Relaxed structures: In0.375Ga0.625As0.875Sb0.125/In0.125Al0.0625Ga0.8125As0.5625Sb0.4375 on InP(001)

Each layer is strained to the substrate's lattice, and an alloy is one quasirandom cell.

Bulk In0.125Al0.0625Ga0.8125As0.5625Sb0.4375, strained in its (001) plane (1 Al, 9 As, 13 Ga, 2 In and 7 Sb atoms), relaxed in r2SCAN+rVV10:
32
Lattice="8.3226 0 0 0 8.3226 0 0 0 11.8398" pbc="T T T"
Al 8.189 8.195 0.726
Ga 8.28 4.274 0.786
Ga 4.303 8.311 0.826
Ga 4.191 4.189 0.895
As 6.256 4.19 2.247
As 2.062 4.29 2.167
Sb 2.066 8.214 2.189
As 6.282 8.289 2.285
Ga 6.304 2.104 3.593
In 1.994 2.192 3.702
Ga 6.24 6.212 3.687
Ga 2.108 6.145 3.784
As 8.172 2.19 5.148
As 8.294 6.131 5.068
Sb 4.28 2.081 5.248
As 4.218 6.214 5.159
In 8.227 8.302 6.544
Ga 8.204 4.185 6.57
Ga 4.283 4.28 6.681
Ga 4.274 8.182 6.672
Sb 2.05 4.2 8.093
As 6.279 4.212 8.1
Sb 2.133 8.285 8.172
As 6.199 8.279 8.188
Ga 6.235 2.119 9.46
Ga 2.1 2.101 9.643
Ga 6.317 6.209 9.561
Ga 1.968 6.224 9.755
Sb 4.22 2.115 11.147
Sb 8.276 2.095 11.116
Sb 4.209 6.219 11.122
As 8.239 6.224 11.107

A superlattice of the two layers (2 Al, 37 As, 34 Ga, 12 In and 11 Sb atoms), relaxed in r2SCAN:
96
Lattice="8.3226 0 0 0 8.3226 0 0 0 35.3497" pbc="T T T"
In 8.32 8.29 0.745
Ga 4.188 4.239 0.803
In 8.299 4.178 0.772
In 4.153 8.216 0.804
As 2.179 4.171 2.259
As 6.145 4.192 2.28
As 2.063 8.32 2.382
As 6.252 8.305 2.357
Ga 2.121 2.119 3.712
Ga 6.208 2.11 3.657
Ga 2.102 6.21 3.695
Ga 6.228 6.225 3.673
As 8.291 2.186 5.019
As 8.302 6.147 4.999
As 4.201 2.079 5.129
As 4.191 6.243 5.075
Ga 4.244 4.193 6.48
Ga 8.226 4.191 6.469
Ga 4.244 8.288 6.493
In 8.244 8.308 6.497
As 6.235 4.246 7.938
Sb 2.072 4.228 7.952
As 6.135 8.232 8.055
Sb 2.186 8.251 8.083
In 6.196 2.116 9.503
Ga 6.203 6.2 9.487
In 2.117 2.125 9.714
Ga 2.112 6.193 9.659
As 8.285 6.236 10.904
As 4.195 6.128 11.034
As 8.264 2.076 11.103
As 4.216 2.197 11.228
Ga 4.183 4.206 12.623
In 8.311 4.21 12.585
In 4.187 8.281 12.594
In 8.297 8.266 12.59
As 2.171 4.192 14.089
As 6.159 4.189 14.091
As 2.081 8.311 14.161
As 6.242 8.317 14.204
Ga 2.099 2.103 15.496
Ga 6.233 2.131 15.498
Ga 2.113 6.238 15.516
Ga 6.22 6.214 15.494
As 8.302 6.219 16.835
As 4.175 2.099 16.9
As 8.32 2.124 16.878
As 4.192 6.243 16.897
Al 8.223 8.302 18.178
Ga 4.265 0.001 18.254
Ga 4.177 4.181 18.284
Ga 8.318 4.206 18.278
As 2.093 4.266 19.64
As 6.242 4.173 19.671
Sb 2.069 8.235 19.672
As 6.273 8.315 19.698
Ga 6.285 2.106 21.053
Ga 6.242 6.216 21.108
In 2.016 2.194 21.202
Ga 2.109 6.142 21.236
As 8.288 6.133 22.522
As 8.165 2.192 22.611
As 4.226 6.214 22.617
Sb 4.292 2.077 22.749
Ga 8.201 4.188 24.041
In 8.229 8.302 24.02
Ga 4.286 4.286 24.163
Ga 4.278 8.17 24.158
Sb 2.048 4.203 25.583
As 6.282 4.215 25.588
Sb 2.136 8.281 25.667
As 6.202 8.275 25.677
Ga 6.237 2.119 26.957
Ga 2.102 2.102 27.148
Ga 6.316 6.208 27.06
Ga 1.965 6.223 27.262
Sb 8.271 2.087 28.628
Sb 4.214 6.209 28.637
As 8.231 6.228 28.617
Sb 4.228 2.121 28.661
Ga 8.273 4.275 30.135
Al 8.181 8.188 30.098
Ga 4.317 8.308 30.173
Ga 4.205 4.187 30.279
As 2.041 4.288 31.516
Sb 2.081 8.201 31.529
As 6.284 4.188 31.651
As 6.27 8.278 31.675
Ga 6.323 2.09 33.007
In 1.964 2.181 33.033
Ga 2.103 6.14 33.137
Ga 6.239 6.208 33.121
As 0.009 6.217 34.477
As 8.204 2.085 34.56
Sb 4.238 2.164 34.584
As 4.167 6.125 34.556
